Relaxed surfaces of PdTa4 (P4/nmm)

Miller indices refer to the conventional cell with roughly a = 3.2 Å, c = 16.9 Å. A slab's termination, or an adsorbate's site, needn't be the most stable one. Unless it was free, the lattice is the bulk crystal's, which may come from another functional.

A (001) slab (2 Pd and 8 Ta atoms), relaxed in r2SCAN:
10
Lattice="3.2914 0 0 0 3.2914 0 0 0 29.3332" pbc="T T F"
Pd 2.469 2.469 7.451
Ta 0.823 0.823 8.892
Ta 2.469 2.469 10.519
Ta 0.823 0.823 12.151
Ta 2.469 2.469 13.834
Ta 0.823 0.823 15.499
Ta 2.469 2.469 17.183
Ta 0.823 0.823 18.814
Ta 2.469 2.469 20.441
Pd 0.823 0.823 21.882

A (106) slab (10 Pd and 40 Ta atoms), relaxed in r2SCAN with the first 20 atoms held:
50
Lattice="3.2914 0 0 0 25.4376 0 0 0 25.0679" pbc="T T F"
Ta 2.469 8.772 10.587
Ta 0.823 11.105 10.85
Ta 2.469 13.407 11.074
Ta 0.823 15.749 11.348
Pd 2.469 17.906 11.394
Pd 0.823 20.193 11.599
Ta 2.469 22.35 11.645
Ta 0.823 24.692 11.919
Ta 2.469 1.556 12.143
Ta 0.823 3.889 12.406
Ta 2.469 6.217 12.662
Ta 0.823 8.55 12.924
Ta 2.469 10.852 13.149
Ta 0.823 13.194 13.423
Pd 2.469 15.351 13.469
Pd 0.823 17.637 13.674
Ta 2.469 19.794 13.719
Ta 0.823 22.137 13.994
Ta 2.469 24.439 14.218
Ta 0.823 1.334 14.481
Pd 0.823 25.329 7.54
Ta 2.469 2.142 7.718
Ta 0.823 4.431 7.837
Ta 2.469 6.729 8.107
Ta 0.823 9.014 8.353
Ta 2.469 11.327 8.607
Ta 0.823 13.631 8.849
Ta 2.469 15.91 9.03
Ta 0.823 18.202 9.347
Pd 2.469 20.318 9.346
Pd 0.823 22.713 9.495
Ta 2.469 24.913 9.626
Ta 0.823 1.84 9.87
Ta 2.469 4.152 10.084
Ta 0.823 6.464 10.342
Ta 2.469 3.642 14.726
Ta 0.823 5.954 14.984
Ta 2.469 8.266 15.198
Ta 0.823 10.631 15.441
Pd 2.469 12.831 15.573
Pd 0.823 15.226 15.722
Ta 2.469 17.342 15.72
Ta 0.823 19.634 16.038
Ta 2.469 21.913 16.219
Ta 0.823 24.217 16.461
Ta 2.469 1.092 16.715
Ta 0.823 3.378 16.961
Ta 2.469 5.675 17.231
Ta 0.823 7.964 17.349
Pd 2.469 10.215 17.528

A (107) slab (12 Pd and 48 Ta atoms), relaxed in r2SCAN with the first 24 atoms held:
60
Lattice="3.2914 0 0 0 28.0697 0 0 0 27.6869" pbc="T T F"
Ta 0.823 10.739 11.671
Ta 0.823 26.911 11.862
Ta 2.469 13.018 12.065
Ta 2.469 1.121 12.255
Ta 0.823 15.334 12.512
Ta 0.823 3.428 12.69
Pd 2.469 17.482 12.717
Ta 2.469 5.73 13.117
Pd 0.823 19.747 13.09
Ta 2.469 21.894 13.295
Ta 0.823 8.038 13.551
Ta 0.823 24.21 13.742
Ta 2.469 10.317 13.945
Ta 2.469 26.489 14.136
Ta 0.823 12.632 14.392
Ta 0.823 0.727 14.57
Pd 2.469 14.78 14.597
Ta 2.469 3.029 14.997
Pd 0.823 17.045 14.97
Ta 2.469 19.193 15.175
Ta 0.823 5.336 15.431
Ta 0.823 21.508 15.622
Ta 2.469 7.615 15.825
Ta 2.469 23.787 16.016
Pd 0.823 27.874 7.553
Ta 2.469 2.04 7.88
Ta 0.823 4.317 8.172
Ta 2.469 6.586 8.618
Ta 0.823 8.852 9.03
Pd 0.823 25.165 9.339
Ta 2.469 11.124 9.447
Ta 2.469 27.328 9.613
Ta 0.823 13.404 9.864
Ta 0.823 1.583 10.008
Ta 2.469 15.663 10.211
Ta 2.469 3.866 10.393
Ta 0.823 17.928 10.699
Ta 0.823 6.151 10.823
Pd 2.469 20.036 10.853
Pd 0.823 22.413 11.176
Ta 2.469 8.438 11.251
Ta 2.469 24.6 11.454
Ta 0.823 9.927 16.233
Ta 0.823 26.089 16.436
Pd 2.469 12.114 16.511
Pd 0.823 14.491 16.834
Ta 2.469 0.306 16.864
Ta 2.469 16.599 16.988
Ta 0.823 2.591 17.294
Ta 0.823 18.864 17.476
Ta 2.469 4.873 17.679
Ta 2.469 21.122 17.823
Ta 0.823 7.199 18.074
Ta 0.823 23.402 18.24
Pd 2.469 9.362 18.348
Ta 2.469 25.675 18.657
Ta 0.823 27.941 19.069
Ta 2.469 2.14 19.515
Ta 0.823 4.417 19.807
Pd 2.469 6.652 20.134
